Relaxed point defects in Hf2TeSe3 (P-3m1)

Each is one defect in a periodic cell, named by the atoms that it adds and removes. Nearby atoms may have rearranged, and its site needn't be the most stable one. Unless it was free, the lattice is the bulk crystal's, which may come from another functional.

Hf in place of one Te atom (Hf17Se24Te7, charge +5, atomic moments summing to 0.5 μB), relaxed in r2SCAN+rVV10:
48
Lattice="-7.6058 0 6.437 3.8029 -6.5868 6.437 0 13.1736 6.437" pbc="T T T"
Se 0.1 2.231 1.487
Te 0.091 4.416 4.516
Se 0.002 -2.185 4.898
Se -1.942 1.093 4.888
Hf -3.867 -0.155 6.213
Hf -1.747 3.341 6.206
Hf 0.057 6.653 6.394
Hf 1.849 -3.322 6.451
Hf -0.181 -0.087 6.482
Hf 1.921 3.337 6.523
Hf -3.63 6.462 6.463
Se -5.649 -1.03 7.932
Se 1.851 -1.04 7.927
Se -0.028 2.209 7.873
Se -5.682 5.45 7.866
Se 1.954 5.494 7.919
Se -3.818 8.715 7.892
Se -2.025 -1.063 7.953
Se -1.874 5.359 7.951
Se -1.892 12.074 7.95
Te -0.001 -4.389 8.278
Te -0.008 8.772 8.283
Hf -3.814 2.181 9.969
Te -3.823 10.9 10.941
Te -3.863 -2.164 10.97
Te 0.012 4.385 10.998
Se -5.685 1.093 11.218
Se -1.931 1.101 11.187
Se -3.796 4.37 11.192
Se -1.889 -5.474 11.297
Se 0.02 -2.236 11.314
Se 1.911 1.07 11.32
Se -5.683 7.702 11.325
Se -1.906 7.688 11.321
Se 1.91 7.709 11.326
Hf -2.033 -3.245 12.669
Hf 1.931 3.3 12.842
Hf 0.046 6.577 12.847
Hf 3.782 6.594 12.848
Hf -1.886 9.833 12.847
Hf -1.796 3.327 12.914
Hf -3.773 6.759 12.933
Hf -5.756 9.904 12.867
Hf -3.84 -0.051 12.954
Se -1.92 5.478 14.343
Se -3.79 8.826 14.427
Te -3.776 2.185 14.685
Se -3.797 4.389 17.755

Hf in place of one Te atom (Hf17Se24Te7, charge -1, atomic moments summing to 0.7 μB), relaxed in r2SCAN+rVV10:
48
Lattice="-7.6058 0 6.437 3.8029 -6.5868 6.437 0 13.1736 6.437" pbc="T T T"
Hf 0.005 -0.005 0.037
Se 0.057 2.209 1.565
Te -0.032 4.401 4.569
Se -0.002 -2.234 4.95
Se -1.933 1.079 4.944
Hf 0.037 0.02 6.448
Hf -1.837 3.293 6.415
Hf -1.898 -3.317 6.501
Hf 1.889 -3.254 6.474
Hf -3.777 -0.019 6.466
Hf 0.029 6.557 6.458
Se 1.945 -1.045 7.922
Se 0.008 2.213 7.936
Se -1.959 5.448 7.944
Se 1.913 5.433 7.902
Se -5.708 5.5 7.931
Se -3.868 8.796 7.897
Se -5.672 -1.051 8.03
Se -1.899 -1.041 8.004
Se -1.922 12.063 7.961
Te 0.015 -4.403 8.301
Te -0.031 8.775 8.288
Hf -3.829 2.204 10.088
Te -3.774 -2.239 11.038
Te 0.021 4.41 10.992
Se -1.787 1.019 11.086
Se -3.813 4.539 11.132
Te -3.807 10.993 11.093
Se -5.822 1.007 11.153
Se -1.866 -5.486 11.426
Se 0.01 -2.25 11.39
Se 1.927 1.085 11.356
Se -5.728 7.722 11.371
Se -1.885 7.729 11.361
Se 1.927 7.69 11.405
Hf -3.787 0.137 12.735
Hf -5.587 3.223 12.71
Hf -2.02 3.211 12.702
Hf -0.072 0.036 12.834
Hf -1.917 -3.254 12.878
Hf 1.845 3.261 12.858
Hf -3.783 6.533 12.869
Hf -0.024 6.551 12.867
Hf -5.709 9.854 12.925
Se -1.915 5.422 14.34
Se -3.807 8.737 14.42
Te -3.823 2.205 14.67
Se -3.784 4.393 17.835
